Relaxed surfaces of WMo2O6 (P42/mnm)

Miller indices refer to the conventional cell with roughly a = 4.8 Å, c = 9.7 Å. A slab's termination, or an adsorbate's site, needn't be the most stable one. Unless it was free, the lattice is the bulk crystal's, which may come from another functional.

A (110) slab with OH added as an adsorbate (1 H, 12 Mo, 37 O and 6 W atoms, net moment 1 μB), relaxed in r2SCAN+U with the first 18 atoms held:
56
Lattice="6.7538 0 0 0 9.3675 0 0 0 24.3673" pbc="T T F"
O 0.008 3.32 6.327
O 0.003 6.235 6.337
O 0.008 9.341 6.266
O 2.132 1.434 7.449
Mo 0.007 7.907 7.4
O 2.13 8.03 7.395
O 4.636 8.032 7.394
O 4.634 1.432 7.458
Mo 0.006 1.596 7.536
W 0.005 4.743 7.464
O 2.009 4.75 7.466
O 4.758 4.749 7.471
W 3.383 0.049 7.734
Mo 3.382 3.203 7.658
Mo 3.382 6.282 7.671
O 0.005 3.327 8.828
O 0.01 6.171 8.833
O 0.005 9.298 8.941
O 3.375 0.017 9.518
O 3.369 3.164 9.63
O 3.386 6.178 9.658
O 1.285 1.422 10.909
O 5.482 1.43 10.893
Mo 0.008 3.172 10.941
O 5.286 4.672 10.943
O 1.288 7.943 10.926
O 5.455 7.953 10.917
Mo 3.387 1.612 10.987
W 3.377 4.642 10.991
O 1.469 4.692 10.96
Mo 6.739 6.214 10.954
Mo 3.368 7.786 10.958
W -0.001 9.356 10.95
O 3.408 6.193 12.249
O 3.409 0.016 12.314
O 3.378 3.171 12.339
O 6.752 9.343 12.847
O 0.01 3.287 13.018
O 6.676 6.142 13.053
W 3.418 9.308 14.161
Mo 0.029 1.532 14.312
O 4.667 1.499 14.294
O 2.029 4.601 14.266
Mo 3.384 6.159 14.259
O 2.08 7.822 14.287
Mo 0.078 7.792 14.375
O 2.16 1.318 14.501
Mo 3.417 3.072 14.454
W 0.019 4.627 14.462
O 4.803 4.641 14.457
O 4.641 7.927 14.518
O 0.142 6.098 15.537
O 6.723 9.24 15.513
O 0.089 3.22 15.584
O 3.276 3.234 16.34
H 2.492 2.834 16.74

A (110) slab with OH added as an adsorbate (1 H, 12 Mo, 37 O and 6 W atoms, net moment 3 μB), relaxed in r2SCAN+U with the first 18 atoms held:
56
Lattice="6.7538 0 0 0 9.3675 0 0 0 24.3673" pbc="T T F"
O 0.008 3.32 6.327
O 0.003 6.235 6.337
O 0.008 9.341 6.266
O 2.132 1.434 7.449
Mo 0.007 7.907 7.4
O 2.13 8.03 7.395
O 4.636 8.032 7.394
O 4.634 1.432 7.458
Mo 0.006 1.596 7.536
W 0.005 4.743 7.464
O 2.009 4.75 7.466
O 4.758 4.749 7.471
W 3.383 0.049 7.734
Mo 3.382 3.203 7.658
Mo 3.382 6.282 7.671
O 0.005 3.327 8.828
O 0.01 6.171 8.833
O 0.005 9.298 8.941
O 3.38 0.027 9.519
O 3.367 3.165 9.632
O 3.383 6.149 9.658
O 1.291 1.421 10.9
O 5.482 1.431 10.887
Mo 0.01 3.166 10.945
O 1.289 7.937 10.922
O 5.462 7.945 10.91
Mo 3.388 1.61 10.991
W 3.376 4.647 10.991
O 1.473 4.678 10.971
O 5.28 4.654 10.962
Mo 6.741 6.21 10.959
Mo 3.373 7.782 10.95
W 0.001 9.354 10.953
O 3.41 6.193 12.236
O 3.456 9.365 12.285
O 3.363 3.151 12.401
O 0.004 9.362 12.837
O 0.023 3.314 13.015
O 6.688 6.165 13.047
W 3.44 0.012 14.144
O 4.737 1.497 14.31
Mo 0.045 1.558 14.308
O 2.026 4.699 14.293
Mo 3.41 6.222 14.25
O 2.097 7.861 14.286
O 2.135 1.323 14.359
Mo 3.461 3.087 14.408
O 4.784 4.644 14.415
Mo 0.086 7.832 14.378
W 0.072 4.667 14.452
O 4.668 7.971 14.486
O 0.078 6.132 15.541
O 0.011 9.272 15.524
O 0.109 3.258 15.588
O 3.056 3.08 16.21
H 2.145 3.116 16.539

A (110) slab with OH added as an adsorbate (1 H, 12 Mo, 37 O and 6 W atoms, net moment 1 μB), relaxed in r2SCAN+U with the first 18 atoms held:
56
Lattice="6.7538 0 0 0 9.3675 0 0 0 24.3673" pbc="T T F"
O 0.008 3.32 6.327
O 0.003 6.235 6.337
O 0.008 9.341 6.266
O 2.132 1.434 7.449
Mo 0.007 7.907 7.4
O 2.13 8.03 7.395
O 4.636 8.032 7.394
O 4.634 1.432 7.458
Mo 0.006 1.596 7.536
W 0.005 4.743 7.464
O 2.009 4.75 7.466
O 4.758 4.749 7.471
W 3.383 0.049 7.734
Mo 3.382 3.203 7.658
Mo 3.382 6.282 7.671
O 0.005 3.327 8.828
O 0.01 6.171 8.833
O 0.005 9.298 8.941
O 3.378 0.021 9.519
O 3.377 3.155 9.631
O 3.381 6.168 9.651
O 1.277 1.417 10.93
O 5.479 1.416 10.922
Mo 0.002 3.172 10.942
O 1.471 4.681 10.947
O 5.288 4.68 10.939
Mo 0.001 6.212 10.945
Mo 3.381 7.764 10.93
O 1.303 7.948 10.914
O 5.459 7.945 10.905
Mo 3.379 1.623 10.982
W 3.378 4.635 11.008
W 0.002 9.341 10.967
O 3.393 6.195 12.241
O 3.38 3.171 12.344
O 3.386 9.348 12.31
O 6.746 9.286 12.876
O 6.747 3.318 13.011
O 6.744 6.177 13.023
W 3.374 0.022 14.1
Mo 0.004 1.595 14.329
O 2.017 4.677 14.273
Mo 3.395 6.271 14.269
O 4.606 1.553 14.372
W 0.002 4.71 14.409
O 4.804 4.725 14.418
O 2.131 1.477 14.477
Mo 3.374 3.169 14.502
Mo 0.009 7.864 14.494
O 2.118 7.934 14.488
O 4.64 7.937 14.524
O 0.067 3.304 15.542
O 0.088 6.193 15.53
O 6.709 9.34 15.561
O 3.31 3.321 16.389
H 2.554 2.895 16.815

A (110) slab with O added as an adsorbate (12 Mo, 37 O and 6 W atoms, net moment 2 μB), relaxed in r2SCAN+U with the first 18 atoms held:
55
Lattice="6.7538 0 0 0 9.3675 0 0 0 24.3673" pbc="T T F"
O 0.008 3.32 6.327
O 0.003 6.235 6.337
O 0.008 9.341 6.266
O 2.132 1.434 7.449
Mo 0.007 7.907 7.4
O 2.13 8.03 7.395
O 4.636 8.032 7.394
O 4.634 1.432 7.458
Mo 0.006 1.596 7.536
W 0.005 4.743 7.464
O 2.009 4.75 7.466
O 4.758 4.749 7.471
W 3.383 0.049 7.734
Mo 3.382 3.203 7.658
Mo 3.382 6.282 7.671
O 0.005 3.327 8.828
O 0.01 6.171 8.833
O 0.005 9.298 8.941
O 3.381 0.02 9.519
O 3.38 3.152 9.631
O 3.384 6.17 9.651
O 1.28 1.417 10.928
O 5.483 1.416 10.927
Mo 0.006 3.175 10.937
O 1.473 4.685 10.938
O 5.293 4.684 10.938
Mo 0.005 6.212 10.938
Mo 3.383 7.759 10.928
O 1.306 7.948 10.911
O 5.462 7.947 10.91
Mo 3.383 1.632 10.989
W 3.383 4.619 11.019
W 0.006 9.342 10.959
O 3.384 6.19 12.245
O 3.382 3.175 12.347
O 3.386 9.348 12.31
O 0.007 9.286 12.877
O 0.007 3.323 13.007
O 0.003 6.161 13.02
W 3.384 0.038 14.095
Mo 0.007 1.601 14.324
Mo 3.385 6.277 14.265
O 2.153 1.548 14.412
O 4.615 1.548 14.414
W 0.009 4.705 14.401
O 2.01 4.673 14.356
O 4.757 4.672 14.358
Mo 0.007 7.871 14.486
O 2.127 7.947 14.495
O 4.64 7.946 14.5
Mo 3.385 3.172 14.693
O 0.006 3.304 15.535
O 0.008 6.193 15.517
O 0.005 9.344 15.553
O 3.378 3.254 16.353

A (110) slab with O added as an adsorbate (12 Mo, 37 O and 6 W atoms), relaxed in r2SCAN+U with the first 18 atoms held:
55
Lattice="6.7538 0 0 0 9.3675 0 0 0 24.3673" pbc="T T F"
O 0.008 3.32 6.327
O 0.003 6.235 6.337
O 0.008 9.341 6.266
O 2.132 1.434 7.449
Mo 0.007 7.907 7.4
O 2.13 8.03 7.395
O 4.636 8.032 7.394
O 4.634 1.432 7.458
Mo 0.006 1.596 7.536
W 0.005 4.743 7.464
O 2.009 4.75 7.466
O 4.758 4.749 7.471
W 3.383 0.049 7.734
Mo 3.382 3.203 7.658
Mo 3.382 6.282 7.671
O 0.005 3.327 8.828
O 0.01 6.171 8.833
O 0.005 9.298 8.941
O 3.38 0.017 9.519
O 3.378 3.162 9.626
O 3.382 6.162 9.653
O 1.29 1.419 10.894
O 5.47 1.42 10.89
Mo 0.003 6.201 10.944
Mo 3.38 7.757 10.925
O 1.295 7.943 10.933
O 5.468 7.941 10.927
Mo 3.381 1.643 10.974
Mo 0.007 3.162 10.958
W 3.382 4.616 11.023
O 1.472 4.676 10.955
O 5.292 4.674 10.952
W 0.003 9.361 10.955
O 3.383 6.19 12.251
O 3.384 9.356 12.29
O 3.382 3.171 12.352
O 6.751 0.023 12.85
O 0.014 3.209 13.045
O 6.748 6.06 13.038
W 3.375 0.032 14.068
Mo 3.377 6.264 14.268
O 2.126 1.548 14.385
O 4.629 1.55 14.396
Mo 6.741 1.573 14.378
O 4.747 4.65 14.374
O 2.004 4.652 14.374
Mo 0.001 7.841 14.352
O 2.126 7.947 14.44
W 6.75 4.709 14.466
O 4.626 7.949 14.458
Mo 3.371 3.171 14.691
O 0.038 0.143 15.528
O 6.743 3.248 15.552
O 0.004 6.119 15.583
O 3.362 3.2 16.352

A (110) slab with O2H added as an adsorbate (1 H, 12 Mo, 38 O and 6 W atoms, net moment 1 μB), relaxed in r2SCAN+U with the first 18 atoms held:
57
Lattice="6.7538 0 0 0 9.3675 0 0 0 24.3673" pbc="T T F"
O 0.008 3.32 6.327
O 0.003 6.235 6.337
O 0.008 9.341 6.266
O 2.132 1.434 7.449
Mo 0.007 7.907 7.4
O 2.13 8.03 7.395
O 4.636 8.032 7.394
O 4.634 1.432 7.458
Mo 0.006 1.596 7.536
W 0.005 4.743 7.464
O 2.009 4.75 7.466
O 4.758 4.749 7.471
W 3.383 0.049 7.734
Mo 3.382 3.203 7.658
Mo 3.382 6.282 7.671
O 0.005 3.327 8.828
O 0.01 6.171 8.833
O 0.005 9.298 8.941
O 3.381 0.011 9.515
O 3.38 3.161 9.637
O 3.386 6.204 9.659
O 1.279 1.416 10.924
O 5.482 1.416 10.925
Mo 0.006 3.176 10.933
O 1.47 4.69 10.944
O 5.294 4.687 10.94
Mo 0.002 6.224 10.94
O 1.307 7.96 10.919
O 5.458 7.959 10.918
Mo 3.382 1.606 10.967
W 3.382 4.663 11.015
Mo 3.383 7.785 10.957
W 0.005 9.346 10.96
O 3.382 3.143 12.291
O 3.388 6.226 12.256
O 3.378 0.008 12.365
O 0.001 9.288 12.889
O 0.001 3.273 13.004
O 6.74 6.223 13.011
W 3.382 0.03 14.165
O 1.939 4.727 14.231
Mo 0.001 1.571 14.35
O 4.807 4.735 14.256
Mo 3.37 6.194 14.348
Mo 3.372 3.241 14.434
W 6.748 4.7 14.371
O 2.127 1.4 14.465
O 4.626 1.404 14.452
Mo 0.005 7.847 14.482
O 2.128 8 14.488
O 4.627 7.998 14.485
O 6.749 3.308 15.519
O 0.04 6.182 15.52
O 6.739 9.314 15.574
O 3.353 3.853 16.398
O 3.335 5.345 16.439
H 2.505 5.475 16.925

A (110) slab with O2H added as an adsorbate (1 H, 12 Mo, 38 O and 6 W atoms, net moment 1 μB), relaxed in r2SCAN+U with the first 18 atoms held:
57
Lattice="6.7538 0 0 0 9.3675 0 0 0 24.3673" pbc="T T F"
O 0.008 3.32 6.327
O 0.003 6.235 6.337
O 0.008 9.341 6.266
O 2.132 1.434 7.449
Mo 0.007 7.907 7.4
O 2.13 8.03 7.395
O 4.636 8.032 7.394
O 4.634 1.432 7.458
Mo 0.006 1.596 7.536
W 0.005 4.743 7.464
O 2.009 4.75 7.466
O 4.758 4.749 7.471
W 3.383 0.049 7.734
Mo 3.382 3.203 7.658
Mo 3.382 6.282 7.671
O 0.005 3.327 8.828
O 0.01 6.171 8.833
O 0.005 9.298 8.941
O 3.386 0.026 9.52
O 3.391 3.156 9.635
O 3.4 6.152 9.653
O 1.291 1.421 10.907
O 5.491 1.413 10.932
Mo 0.016 3.168 10.935
O 1.479 4.683 10.94
Mo 0.003 6.213 10.941
Mo 3.387 7.758 10.925
O 1.309 7.938 10.89
O 5.468 7.951 10.921
Mo 3.389 1.625 10.99
W 3.385 4.632 11.018
O 5.295 4.671 10.959
W 0.019 9.342 10.966
O 3.399 6.195 12.243
O 3.353 9.34 12.295
O 3.363 3.166 12.376
O 0.062 9.297 12.87
O 0.06 3.31 13
O 0.007 6.19 13.023
W 3.411 0.01 14.09
O 4.679 1.51 14.238
O 2.039 4.67 14.243
Mo 0.066 1.593 14.319
O 4.866 4.728 14.342
Mo 3.437 6.251 14.275
W 0.09 4.715 14.377
O 2.211 1.47 14.548
Mo 3.479 3.164 14.485
Mo 0.051 7.864 14.493
O 2.15 7.918 14.487
O 4.675 7.923 14.505
O 6.747 3.309 15.549
O 0.137 6.181 15.522
O 6.675 9.342 15.55
O 3.193 3.896 16.329
O 4.185 2.872 16.484
H 5.067 3.32 16.49

A (110) slab with O2H added as an adsorbate (1 H, 12 Mo, 38 O and 6 W atoms, net moment 1 μB), relaxed in r2SCAN+U with the first 18 atoms held:
57
Lattice="6.7538 0 0 0 9.3675 0 0 0 24.3673" pbc="T T F"
O 0.008 3.32 6.327
O 0.003 6.235 6.337
O 0.008 9.341 6.266
O 2.132 1.434 7.449
Mo 0.007 7.907 7.4
O 2.13 8.03 7.395
O 4.636 8.032 7.394
O 4.634 1.432 7.458
Mo 0.006 1.596 7.536
W 0.005 4.743 7.464
O 2.009 4.75 7.466
O 4.758 4.749 7.471
W 3.383 0.049 7.734
Mo 3.382 3.203 7.658
Mo 3.382 6.282 7.671
O 0.005 3.327 8.828
O 0.01 6.171 8.833
O 0.005 9.298 8.941
O 3.386 0.023 9.519
O 3.382 3.164 9.634
O 3.401 6.158 9.659
O 1.298 1.424 10.886
O 5.494 1.423 10.908
Mo 0.019 3.167 10.935
O 1.472 4.689 10.949
Mo 6.743 6.212 10.947
O 1.295 7.929 10.898
O 5.465 7.957 10.932
W 0.017 9.354 10.95
Mo 3.397 1.614 11.001
W 3.379 4.64 11.001
O 5.288 4.66 10.969
Mo 3.374 7.782 10.952
O 3.398 6.196 12.25
O 3.397 0 12.299
O 3.341 3.166 12.372
O 0.077 9.343 12.842
O 0.066 3.296 13.003
O 6.71 6.161 13.047
O 4.724 1.486 14.108
W 3.43 9.328 14.156
Mo 0.056 1.549 14.293
O 2.04 4.618 14.278
Mo 3.418 6.172 14.263
Mo 3.502 3.084 14.443
W 0.087 4.653 14.426
O 4.839 4.654 14.376
Mo 0.099 7.812 14.386
O 2.114 7.828 14.393
O 4.672 7.927 14.436
O 2.211 1.319 14.575
O 0.118 6.112 15.529
O 6.68 9.268 15.498
O 6.736 3.247 15.578
O 3.139 3.683 16.321
O 4.18 2.705 16.447
H 5.033 3.199 16.506

A (110) slab with O2H added as an adsorbate (1 H, 12 Mo, 38 O and 6 W atoms, net moment 1 μB), relaxed in r2SCAN+U with the first 18 atoms held:
57
Lattice="6.7538 0 0 0 9.3675 0 0 0 24.3673" pbc="T T F"
O 0.008 3.32 6.327
O 0.003 6.235 6.337
O 0.008 9.341 6.266
O 2.132 1.434 7.449
Mo 0.007 7.907 7.4
O 2.13 8.03 7.395
O 4.636 8.032 7.394
O 4.634 1.432 7.458
Mo 0.006 1.596 7.536
W 0.005 4.743 7.464
O 2.009 4.75 7.466
O 4.758 4.749 7.471
W 3.383 0.049 7.734
Mo 3.382 3.203 7.658
Mo 3.382 6.282 7.671
O 0.005 3.327 8.828
O 0.01 6.171 8.833
O 0.005 9.298 8.941
O 3.377 0.004 9.516
O 3.374 3.165 9.638
O 3.381 6.195 9.661
O 1.275 1.422 10.931
O 5.484 1.431 10.914
Mo 0.007 3.182 10.936
O 5.288 4.701 10.946
Mo 6.753 6.235 10.939
O 1.303 7.966 10.92
O 5.45 7.96 10.903
Mo 3.381 1.597 10.972
W 3.381 4.638 10.999
O 1.474 4.707 10.955
Mo 3.374 7.786 10.952
W 6.751 9.351 10.979
O 3.393 3.14 12.286
O 3.374 6.225 12.286
O 3.399 -0.001 12.355
O 6.728 9.289 12.882
O 0.018 3.305 13.002
O 6.731 6.238 13.008
W 3.358 0.042 14.152
O 1.98 4.807 14.166
O 4.824 4.775 14.257
Mo 3.374 6.236 14.28
Mo 6.741 1.581 14.361
Mo 3.375 3.247 14.438
W 6.743 4.711 14.364
O 2.127 1.493 14.47
O 4.605 1.497 14.5
Mo 0.004 7.823 14.495
O 4.592 7.815 14.528
O 2.106 7.908 14.505
O 0.049 3.341 15.523
O 0.084 6.167 15.539
O 6.683 9.308 15.554
O 3.237 5.481 16.317
O 3.313 3.995 16.387
H 2.376 5.623 16.742

A (110) slab with O2H added as an adsorbate (1 H, 12 Mo, 38 O and 6 W atoms, net moment 1 μB), relaxed in r2SCAN+U with the first 18 atoms held:
57
Lattice="6.7538 0 0 0 9.3675 0 0 0 24.3673" pbc="T T F"
O 0.008 3.32 6.327
O 0.003 6.235 6.337
O 0.008 9.341 6.266
O 2.132 1.434 7.449
Mo 0.007 7.907 7.4
O 2.13 8.03 7.395
O 4.636 8.032 7.394
O 4.634 1.432 7.458
Mo 0.006 1.596 7.536
W 0.005 4.743 7.464
O 2.009 4.75 7.466
O 4.758 4.749 7.471
W 3.383 0.049 7.734
Mo 3.382 3.203 7.658
Mo 3.382 6.282 7.671
O 0.005 3.327 8.828
O 0.01 6.171 8.833
O 0.005 9.298 8.941
O 3.378 0.005 9.512
O 3.377 3.172 9.632
O 3.379 6.191 9.657
O 1.283 1.42 10.892
O 5.472 1.416 10.891
Mo 0 6.223 10.948
O 1.299 7.958 10.929
O 5.463 7.959 10.924
W 0.004 9.361 10.945
Mo 3.379 1.613 10.951
Mo 0 3.164 10.953
O 1.459 4.685 10.972
W 3.377 4.657 11.021
O 5.297 4.685 10.966
Mo 3.381 7.776 10.952
O 3.387 6.221 12.249
O 3.374 0.009 12.339
O 3.383 3.139 12.283
O 0.004 0.001 12.86
O 6.738 3.131 13.058
O 6.742 6.233 13.06
W 3.381 0.002 14.122
O 1.904 4.695 14.204
O 4.846 4.706 14.252
Mo 3.372 6.17 14.344
Mo 0.011 7.808 14.346
Mo 0.005 1.554 14.351
Mo 3.371 3.214 14.435
O 2.092 1.459 14.469
O 4.657 1.457 14.475
W 6.751 4.683 14.495
O 2.083 7.905 14.481
O 4.667 7.904 14.466
O 6.739 -0.001 15.481
O 0.013 3.245 15.573
O 0.049 6.122 15.59
O 3.352 3.841 16.395
O 3.314 5.334 16.425
H 2.461 5.466 16.865

A (110) slab with O2H added as an adsorbate (1 H, 12 Mo, 38 O and 6 W atoms, net moment 1 μB), relaxed in r2SCAN+U with the first 18 atoms held:
57
Lattice="6.7538 0 0 0 9.3675 0 0 0 24.3673" pbc="T T F"
O 0.008 3.32 6.327
O 0.003 6.235 6.337
O 0.008 9.341 6.266
O 2.132 1.434 7.449
Mo 0.007 7.907 7.4
O 2.13 8.03 7.395
O 4.636 8.032 7.394
O 4.634 1.432 7.458
Mo 0.006 1.596 7.536
W 0.005 4.743 7.464
O 2.009 4.75 7.466
O 4.758 4.749 7.471
W 3.383 0.049 7.734
Mo 3.382 3.203 7.658
Mo 3.382 6.282 7.671
O 0.005 3.327 8.828
O 0.01 6.171 8.833
O 0.005 9.298 8.941
O 3.376 0.004 9.513
O 3.374 3.159 9.637
O 3.377 6.183 9.654
O 1.27 1.42 10.925
O 5.477 1.418 10.916
Mo 6.75 3.17 10.928
Mo 6.751 6.241 10.936
O 1.304 7.959 10.906
O 5.45 7.958 10.895
Mo 3.376 1.597 10.963
O 1.454 4.695 10.964
W 3.374 4.651 11.017
O 5.296 4.696 10.957
Mo 3.378 7.769 10.95
W 6.753 9.344 10.966
O 3.384 6.212 12.25
O 3.379 3.135 12.282
O 3.374 9.355 12.346
O 6.742 9.284 12.875
O 6.729 3.246 13.025
O 6.736 6.401 13.031
W 3.365 9.337 14.137
O 1.878 4.692 14.209
Mo 6.738 1.51 14.32
O 4.847 4.703 14.255
Mo 3.36 6.144 14.343
Mo 3.36 3.175 14.433
O 2.111 1.427 14.473
O 4.612 1.422 14.501
W 6.738 4.551 14.453
Mo 6.743 7.705 14.472
O 2.079 7.843 14.502
O 4.644 7.843 14.508
O 0.025 6.102 15.547
O 6.743 9.161 15.472
O 6.752 3.227 15.619
O 3.339 3.794 16.397
O 3.279 5.285 16.434
H 2.403 5.396 16.834

A (110) slab with O2H added as an adsorbate (1 H, 12 Mo, 38 O and 6 W atoms, net moment 1 μB), relaxed in r2SCAN+U with the first 18 atoms held:
57
Lattice="6.7538 0 0 0 9.3675 0 0 0 24.3673" pbc="T T F"
O 0.008 3.32 6.327
O 0.003 6.235 6.337
O 0.008 9.341 6.266
O 2.132 1.434 7.449
Mo 0.007 7.907 7.4
O 2.13 8.03 7.395
O 4.636 8.032 7.394
O 4.634 1.432 7.458
Mo 0.006 1.596 7.536
W 0.005 4.743 7.464
O 2.009 4.75 7.466
O 4.758 4.749 7.471
W 3.383 0.049 7.734
Mo 3.382 3.203 7.658
Mo 3.382 6.282 7.671
O 0.005 3.327 8.828
O 0.01 6.171 8.833
O 0.005 9.298 8.941
O 3.378 0.006 9.513
O 3.377 3.163 9.636
O 3.38 6.188 9.654
O 1.274 1.423 10.92
O 5.48 1.422 10.913
Mo 0.001 3.176 10.929
Mo 0.001 6.245 10.937
O 1.307 7.964 10.907
O 5.454 7.963 10.899
Mo 3.379 1.6 10.963
O 1.458 4.699 10.962
W 3.378 4.657 11.015
O 5.3 4.7 10.955
Mo 3.381 7.774 10.951
W 0.002 9.349 10.966
O 3.385 6.214 12.247
O 3.383 3.139 12.281
O 3.379 9.358 12.349
O 6.747 9.294 12.876
O 6.739 3.255 13.026
O 6.744 6.406 13.035
W 3.372 9.347 14.14
O 1.886 4.705 14.214
Mo 6.746 1.521 14.319
O 4.855 4.714 14.255
Mo 3.369 6.154 14.343
Mo 3.369 3.187 14.432
O 2.119 1.437 14.476
O 4.62 1.433 14.5
W 6.748 4.564 14.455
Mo 6.748 7.715 14.476
O 2.088 7.854 14.511
O 4.653 7.853 14.509
O 0.026 6.116 15.548
O 6.747 9.173 15.471
O 0.005 3.237 15.619
O 3.352 3.811 16.394
O 3.331 5.303 16.429
H 2.486 5.439 16.882

A (110) slab (12 Mo, 36 O and 6 W atoms), relaxed in r2SCAN+U with the first 18 atoms held:
54
Lattice="6.7538 0 0 0 9.3675 0 0 0 24.3673" pbc="T T F"
O 0.008 3.32 6.327
O 0.003 6.235 6.337
O 0.008 9.341 6.266
O 2.132 1.434 7.449
Mo 0.007 7.907 7.4
O 2.13 8.03 7.395
O 4.636 8.032 7.394
O 4.634 1.432 7.458
Mo 0.006 1.596 7.536
W 0.005 4.743 7.464
O 2.009 4.75 7.466
O 4.758 4.749 7.471
W 3.383 0.049 7.734
Mo 3.382 3.203 7.658
Mo 3.382 6.282 7.671
O 0.005 3.327 8.828
O 0.01 6.171 8.833
O 0.005 9.298 8.941
O 3.382 9.363 9.515
O 3.381 3.169 9.625
O 3.384 6.217 9.649
O 1.275 1.434 10.92
O 5.488 1.432 10.92
Mo 0.006 3.194 10.944
O 1.46 4.717 10.946
O 5.305 4.717 10.947
Mo 0.006 6.251 10.942
O 1.311 7.97 10.913
O 5.457 7.97 10.915
Mo 3.382 1.605 10.952
W 3.382 4.643 10.989
Mo 3.384 7.779 10.953
W 0.007 9.358 10.966
O 3.38 3.163 12.223
O 3.382 0.012 12.341
O 3.383 6.191 12.256
O 0.007 9.297 12.88
O 0.006 3.312 13.069
O 0.006 6.367 13.066
W 3.38 9.336 14.128
Mo 0.004 1.516 14.33
Mo 3.385 6.208 14.279
O 1.922 4.729 14.449
O 4.845 4.73 14.448
O 2.116 1.377 14.523
O 4.648 1.371 14.53
W 0.008 4.571 14.533
Mo 0.006 7.713 14.487
O 2.091 7.85 14.505
O 4.673 7.85 14.502
Mo 3.385 3.114 14.592
O 0.004 9.172 15.482
O 0.007 6.156 15.593
O 0.005 3.21 15.665

A (110) slab with OH added as an adsorbate (1 H, 12 Mo, 37 O and 6 W atoms, net moment 1 μB), relaxed in r2SCAN+U with the first 18 atoms held:
56
Lattice="6.7538 0 0 0 9.3675 0 0 0 24.3673" pbc="T T F"
O 0.008 3.32 6.327
O 0.003 6.235 6.337
O 0.008 9.341 6.266
O 2.132 1.434 7.449
Mo 0.007 7.907 7.4
O 2.13 8.03 7.395
O 4.636 8.032 7.394
O 4.634 1.432 7.458
Mo 0.006 1.596 7.536
W 0.005 4.743 7.464
O 2.009 4.75 7.466
O 4.758 4.749 7.471
W 3.383 0.049 7.734
Mo 3.382 3.203 7.658
Mo 3.382 6.282 7.671
O 0.005 3.327 8.828
O 0.01 6.171 8.833
O 0.005 9.298 8.941
O 3.375 0.011 9.518
O 3.377 3.152 9.633
O 3.376 6.235 9.66
W 6.749 0 10.93
O 1.275 1.43 10.893
O 5.471 1.432 10.885
Mo 0.001 3.176 10.943
O 1.468 4.687 10.947
W 3.383 4.681 10.944
O 5.297 4.689 10.926
Mo 0.002 6.221 10.947
O 1.287 7.961 10.939
O 5.465 7.956 10.931
Mo 3.372 1.569 11.006
Mo 3.374 7.838 11.019
O 3.402 6.187 12.232
O 3.403 3.19 12.261
O 3.384 0.034 12.422
O 6.74 0.024 12.833
O 6.734 3.236 13.051
O 6.741 6.149 13.058
O 2.038 1.574 14.216
Mo 3.388 6.235 14.238
O 2.06 7.836 14.198
W 3.393 0.03 14.346
Mo 0.025 1.589 14.265
Mo 3.392 3.148 14.261
Mo 0.029 7.83 14.28
O 4.698 7.887 14.35
O 4.731 1.512 14.386
O 1.973 4.693 14.389
W 0.013 4.71 14.533
O 4.815 4.695 14.465
O 0.131 0.01 15.433
O 0.05 3.232 15.57
O 0.045 6.178 15.582
O 2.997 0.036 16.187
H 2.066 0.037 16.459

A (110) slab with OH added as an adsorbate (1 H, 12 Mo, 37 O and 6 W atoms, net moment 1 μB), relaxed in r2SCAN+U with the first 18 atoms held:
56
Lattice="6.7538 0 0 0 9.3675 0 0 0 24.3673" pbc="T T F"
O 0.008 3.32 6.327
O 0.003 6.235 6.337
O 0.008 9.341 6.266
O 2.132 1.434 7.449
Mo 0.007 7.907 7.4
O 2.13 8.03 7.395
O 4.636 8.032 7.394
O 4.634 1.432 7.458
Mo 0.006 1.596 7.536
W 0.005 4.743 7.464
O 2.009 4.75 7.466
O 4.758 4.749 7.471
W 3.383 0.049 7.734
Mo 3.382 3.203 7.658
Mo 3.382 6.282 7.671
O 0.005 3.327 8.828
O 0.01 6.171 8.833
O 0.005 9.298 8.941
O 3.369 0.01 9.518
O 3.367 3.151 9.635
O 3.37 6.224 9.66
W 6.744 0 10.94
O 1.271 1.432 10.91
O 5.47 1.44 10.878
Mo 6.751 3.186 10.943
W 3.38 4.675 10.946
O 5.289 4.692 10.913
Mo 6.751 6.223 10.948
O 1.286 7.965 10.944
O 5.46 7.953 10.918
Mo 3.373 1.564 11.003
O 1.471 4.69 10.953
Mo 3.373 7.832 11.01
O 3.41 6.188 12.237
O 3.412 3.177 12.273
O 3.405 0.015 12.406
O 6.706 0.015 12.834
O 6.707 3.333 13.032
O 6.718 6.147 13.043
O 2.053 7.886 14.106
O 2.087 1.461 14.188
Mo 3.36 6.235 14.237
W 3.341 0.01 14.342
Mo 6.75 1.566 14.289
Mo 3.373 3.14 14.267
Mo 6.753 7.831 14.308
O 1.989 4.687 14.398
O 4.654 7.958 14.373
O 4.632 1.377 14.456
O 4.76 4.696 14.506
W 6.739 4.677 14.492
O 0.038 6.17 15.538
O 0.166 9.255 15.501
O 0.039 3.241 15.582
O 2.894 9.263 16.175
H 1.936 9.237 16.376

A (110) slab with O added as an adsorbate (12 Mo, 37 O and 6 W atoms, net moment 2 μB), relaxed in r2SCAN+U with the first 18 atoms held:
55
Lattice="6.7538 0 0 0 9.3675 0 0 0 24.3673" pbc="T T F"
O 0.008 3.32 6.327
O 0.003 6.235 6.337
O 0.008 9.341 6.266
O 2.132 1.434 7.449
Mo 0.007 7.907 7.4
O 2.13 8.03 7.395
O 4.636 8.032 7.394
O 4.634 1.432 7.458
Mo 0.006 1.596 7.536
W 0.005 4.743 7.464
O 2.009 4.75 7.466
O 4.758 4.749 7.471
W 3.383 0.049 7.734
Mo 3.382 3.203 7.658
Mo 3.382 6.282 7.671
O 0.005 3.327 8.828
O 0.01 6.171 8.833
O 0.005 9.298 8.941
O 3.38 0.01 9.519
O 3.38 3.177 9.63
O 3.384 6.248 9.661
O 1.284 1.444 10.881
O 5.487 1.429 10.904
Mo 0.004 3.177 10.935
O 1.472 4.682 10.939
W 3.373 4.724 10.898
O 5.277 4.667 10.939
O 1.287 7.938 10.932
Mo 3.388 1.538 11.001
Mo 6.743 6.217 10.957
O 5.474 7.964 10.961
W 0.018 9.364 10.952
Mo 3.379 7.878 11.054
O 3.388 6.193 12.245
O 3.389 3.18 12.266
O 3.35 0.051 12.405
O 0.07 0.024 12.841
O 0.017 3.33 13.027
O 6.717 6.1 13.049
Mo 3.432 3.093 14.14
Mo 3.414 6.22 14.243
O 4.735 7.894 14.244
O 4.701 1.456 14.285
Mo 0.059 1.566 14.309
Mo 0.07 7.825 14.32
O 2.13 7.904 14.266
O 2.214 1.571 14.43
O 2.035 4.651 14.401
W 0.081 4.646 14.486
O 4.718 4.563 14.501
W 3.473 9.322 14.524
O 0.027 6.131 15.53
O 0.024 9.246 15.475
O 0.029 3.239 15.599
O 3.445 9.303 16.227
